Relaxed structures: ZrSe3 on PdS2

In the stack, the two sheets are strained by up to about 3% to share a cell.

The stack (Pd12S24Se54Zr18), relaxed in r2SCAN+rVV10:
108
Lattice="11.294 0 0 -0.1244 16.1131 0 0 0 24.8301" pbc="T T F"
S 4.988 3.237 7.016
S 10.636 3.232 7.013
S 2.155 4.832 7.037
S 7.791 4.817 7.009
S 4.944 8.606 7.008
S 10.597 8.598 7.029
S 2.103 10.188 7.008
S 7.753 10.196 7.025
S 4.904 13.964 7.023
S 10.544 13.979 6.998
S 2.059 15.558 7.01
S 7.717 15.563 7.022
Pd 5.528 16.107 7.644
Pd 0 0 7.661
Pd 2.806 2.692 7.654
Pd 8.453 2.687 7.66
Pd -0.039 5.368 7.658
Pd 5.607 5.371 7.664
Pd 2.764 8.059 7.665
Pd 8.413 8.06 7.654
Pd -0.081 10.739 7.658
Pd 5.563 10.74 7.667
Pd 2.718 13.428 7.659
Pd 8.365 13.432 7.66
S 3.461 0.552 8.237
S 9.102 0.543 8.29
S 6.263 2.134 8.264
S 0.62 2.15 8.277
S 3.418 5.925 8.304
S 9.056 5.914 8.263
S 0.576 7.507 8.292
S 6.228 7.52 8.262
S 3.362 11.279 8.276
S 9.022 11.3 8.27
S 0.522 12.89 8.261
S 6.175 12.887 8.302
Se 3.95 3.868 11.545
Se 6.408 11.041 11.544
Se 2.704 0.301 11.621
Se 11.196 1.308 11.628
Se 8.985 2.114 11.564
Se 6.181 3.132 11.645
Se 1.13 4.909 11.566
Se 10.206 5.687 11.604
Se 7.379 6.7 11.591
Se 5.157 7.467 11.61
Se 2.363 8.497 11.576
Se 0.142 9.268 11.565
Se 8.623 10.257 11.635
Se 3.607 12.089 11.634
Se 1.377 12.834 11.606
Se 9.845 13.857 11.569
Se 7.625 14.631 11.563
Se 4.809 15.66 11.577
Zr 4.434 1.716 13.218
Zr 10.698 3.506 13.216
Zr 5.652 5.296 13.221
Zr 0.636 7.09 13.208
Zr 6.881 8.874 13.222
Zr 1.86 10.667 13.219
Zr 8.114 12.456 13.205
Zr 3.089 14.253 13.231
Zr 9.335 16.035 13.213
Se 6.95 0.82 14.214
Se 1.918 2.615 14.215
Se 8.178 4.402 14.216
Se 3.141 6.19 14.214
Se 9.406 7.983 14.214
Se 4.371 9.773 14.216
Se 10.632 11.564 14.214
Se 5.603 13.355 14.215
Se 0.563 15.142 14.217
Se 10.074 1.717 15.199
Se 5.04 3.506 15.205
Se 0.013 5.3 15.197
Se 6.274 7.085 15.207
Se 1.237 8.876 15.199
Se 7.495 10.673 15.2
Se 2.464 12.458 15.208
Se 8.727 14.245 15.196
Se 3.696 16.043 15.209
Zr 1.299 0.822 16.199
Zr 7.56 2.613 16.201
Zr 2.526 4.404 16.201
Zr 8.789 6.193 16.2
Zr 3.755 7.983 16.201
Zr 10.014 9.775 16.198
Zr 4.981 11.565 16.201
Zr -0.052 13.354 16.202
Zr 6.21 15.146 16.2
Se 8.049 0.442 17.836
Se 5.827 1.209 17.814
Se 3.014 2.231 17.837
Se 0.793 2.999 17.814
Se 9.276 4.023 17.837
Se 7.056 4.79 17.814
Se 4.242 5.814 17.837
Se 2.02 6.58 17.814
Se 10.503 7.603 17.837
Se 8.283 8.371 17.814
Se 5.47 9.394 17.837
Se 3.249 10.161 17.814
Se 0.435 11.183 17.837
Se 9.508 11.95 17.814
Se 6.697 12.974 17.837
Se 4.477 13.742 17.815
Se 1.663 14.765 17.838
Se 10.737 15.533 17.814
